Relaxed crystal structures

Ag2GaTe3 (Cc), relaxed in r2SCAN:
{"group": "Cc", "cell": {"a": 7.679, "b": 13.438, "c": 7.55, "beta": 108.66}, "sites": [["Ag", "4a", 0, 0.0848, 0], ["Ag", "4a", 0.0052, 0.2539, 0.5004], ["Ga", "4a", 0.0145, 0.4182, 0.0105], ["Te", "4a", 0.373, 0.4152, 0.1179], ["Te", "4a", 0.384, 0.0773, 0.1372], ["Te", "4a", 0.3833, 0.2426, 0.6176]]}

Ag2GeTe3 (Cc), no spin, relaxed in r2SCAN:
{"group": "Cc", "cell": {"a": 7.614, "b": 13.548, "c": 7.629, "beta": 107.44}, "sites": [["Ag", "4a", -0.0276, 0.0907, -0.023], ["Ag", "4a", 0, 0.2609, 0.5], ["Ge", "4a", 0.0087, 0.4185, 0.0089], ["Te", "4a", 0.3631, 0.4149, 0.097], ["Te", "4a", 0.3673, 0.0748, 0.1368], ["Te", "4a", 0.3786, 0.2376, 0.6193]]}

LiNdO2 (P21/c), relaxed in r2SCAN:
{"group": "P2_1/c", "cell": {"a": 5.764, "b": 6.09, "c": 5.771, "beta": 102.39}, "sites": [["Li", "4e", 0.1637, 0.1409, 0.1849], ["Nd", "4e", 0.2987, 0.57, 0.1976], ["O", "4e", 0.0729, 0.6316, 0.7962], ["O", "4e", 0.4106, 0.2386, 0.9837]]}

MgSb4Te7 (P-3m1), relaxed in r2SCAN:
{"group": "P-3m1", "cell": {"a": 4.304, "c": 24.684}, "sites": [["Mg", "1a", 0, 0, 0], ["Sb", "2d", "1/3", "2/3", 0.1496], ["Sb", "2d", "1/3", "2/3", 0.4195], ["Te", "1b", 0, 0, 0.5], ["Te", "2c", 0, 0, 0.2169], ["Te", "2d", "1/3", "2/3", 0.6491], ["Te", "2d", "1/3", "2/3", 0.9333]]}

Sb2Te3 (R-3m), no spin, relaxed in r2SCAN:
{"group": "R-3m", "cell": {"a": 4.305, "c": 31.953}, "sites": [["Sb", "6c", 0, 0, 0.3956], ["Te", "3a", 0, 0, 0], ["Te", "6c", 0, 0, 0.2182]]}

PbTe (Fm-3m), relaxed in r2SCAN:
{"group": "Fm-3m", "cell": {"a": 6.536}, "sites": [["Pb", "4a", 0, 0, 0], ["Te", "4b", 0.5, 0.5, 0.5]]}
